Relaxed crystal structures

CuI3 (Cm), relaxed in r2SCAN+rVV10:
{"group": "Cm", "cell": {"a": 7.23, "b": 4.306, "c": 8.71, "beta": 83.53}, "sites": [["Cu", "2a", 0, 0, 0], ["I", "2a", 0.125, 0, 0.2583], ["I", "2a", 0.9032, 0, 0.5468], ["I", "2a", 0.6889, 0, 0.8825]]}

CuI7 (Cm), relaxed in r2SCAN+rVV10:
{"group": "Cm", "cell": {"a": 7.435, "b": 4.302, "c": 19.248, "beta": 99.98}, "sites": [["Cu", "2a", 0, 0, 0], ["I", "2a", 0.1812, 0, 0.1251], ["I", "2a", 0.0599, 0, 0.256], ["I", "2a", -0.1215, 0, 0.3932], ["I", "2a", 1.1045, 0, 0.5223], ["I", "2a", 0.8733, 0, 0.6639], ["I", "2a", 0.7654, 0, 0.7925], ["I", "2a", 0.6508, 0, 0.9539]]}

CuI7 (P1), relaxed in r2SCAN+rVV10:
{"group": "P1", "cell": {"a": 4.427, "b": 4.271, "c": 18.503, "alpha": 92.64, "beta": 91.64, "gamma": 121.65}, "sites": [["Cu", "1a", 0.3504, 0.7103, 0.0462], ["I", "1a", 0.146, 0.7414, 0.1707], ["I", "1a", 0.5191, 0.7995, 0.3045], ["I", "1a", 0.9539, 0.8539, 0.44], ["I", "1a", 0.6571, 0.9006, 0.5715], ["I", "1a", 0.294, 0.9494, 0.7071], ["I", "1a", 0.6421, 0.9815, 0.8388], ["I", "1a", -0.0278, 0.0089, -0.0052]]}

CuI (P3m1), relaxed in r2SCAN+rVV10:
{"group": "P3m1", "cell": {"a": 4.171, "c": 10.572}, "sites": [["I", "1a", 0, 0, 0], ["Cu", "1b", "1/3", "2/3", 0.1051], ["Cu", "1a", 0, 0, 0.243], ["I", "1b", "1/3", "2/3", 0.3543], ["Cu", "1b", "1/3", "2/3", 0.6131], ["I", "1c", "2/3", "1/3", 0.6843]]}
